Relaxed structures: AlAs0.0625Sb0.9375/In0.75Al0.25As on GaSb(001)

Each layer is strained to the substrate's lattice, and an alloy is one quasirandom cell.

A superlattice of the two layers (Al29As26In19Sb22), relaxed in r2SCAN:
96
Lattice="8.6394 0 0 0 8.6394 0 0 0 35.9544" pbc="T T T"
Al 0.021 4.324 0.808
Al 4.301 4.323 0.817
Al 0.106 8.635 0.861
Al 4.214 8.634 0.891
Sb 6.482 4.323 2.323
As 2.152 8.637 2.318
Sb 6.487 8.634 2.306
Sb 2.158 4.321 2.359
Al 2.157 2.044 3.77
Al 6.483 2.151 3.849
Al 2.157 6.594 3.774
Al 6.483 6.487 3.857
Sb 0.02 2.141 5.364
Sb 4.301 2.14 5.359
Sb 0.021 6.497 5.369
Sb 4.299 6.498 5.363
Al 4.322 0 6.926
Al 8.639 0 6.928
Al 0.016 4.318 6.903
Al 4.305 4.318 6.901
Sb 2.161 0 8.464
Sb 6.48 0 8.467
Sb 2.16 4.319 8.467
Sb 6.481 4.319 8.467
Al 6.482 2.142 10.029
Al 2.159 2.156 10.007
Al 2.159 6.483 10.007
Al 6.482 6.497 10.029
Sb 0.017 2.128 11.573
Sb 4.305 2.136 11.564
Sb 0.016 6.511 11.574
Sb 4.305 6.503 11.565
Al 0.006 4.319 13.063
Al 4.316 4.318 13.066
Al 0.103 0.001 13.189
Al 4.218 0.001 13.16
As 2.177 0.001 14.617
Sb 6.464 0.002 14.626
Sb 2.159 4.318 14.601
Sb 6.483 4.317 14.599
Al 2.176 6.576 16.05
Al 2.176 2.063 16.056
Al 6.464 2.169 16.163
Al 6.464 6.47 16.152
Sb 0.03 2.132 17.615
Sb 0.028 6.507 17.603
Sb 4.287 2.235 17.672
Sb 4.289 6.403 17.659
In 0.036 4.326 19.328
Al 4.289 4.326 19.318
In 4.316 8.633 19.315
In 0.005 8.634 19.389
As 6.366 4.325 20.701
As 2.28 4.334 20.775
As 6.451 8.634 20.841
As 2.19 8.624 20.864
In 2.229 2.177 22.313
In 6.41 2.192 22.287
In 6.414 6.447 22.304
In 2.23 6.461 22.369
As 8.632 2.175 23.702
As 8.617 6.468 23.753
As 4.327 2.164 23.925
As 4.352 6.475 23.973
Al 4.34 0.021 25.247
In 8.608 0.023 25.228
Al 4.339 4.299 25.243
In 8.61 4.3 25.231
As 2.267 0.001 26.599
As 2.259 4.319 26.569
As 6.361 0.104 26.692
As 6.371 4.218 26.664
In 2.219 2.179 28.097
Al 6.42 2.18 28.09
In 2.225 6.46 28.097
In 6.42 6.464 28.089
As 8.533 2.167 29.41
As 8.637 6.477 29.506
As 4.43 2.266 29.591
As 4.329 6.378 29.689
In 4.343 0.027 31.029
In 8.614 0.029 30.965
Al 4.353 4.298 31.041
In 8.603 4.296 30.985
As 2.247 4.294 32.372
As 2.142 0.021 32.462
As 6.496 0.003 32.525
As 6.388 4.314 32.48
In 2.173 6.454 33.911
In 2.172 2.183 33.958
In 6.469 2.156 34.027
In 6.469 6.481 34.016
As 4.289 2.142 35.538
As 0.031 2.157 35.512
As 0.04 6.481 35.49
As 4.281 6.496 35.516
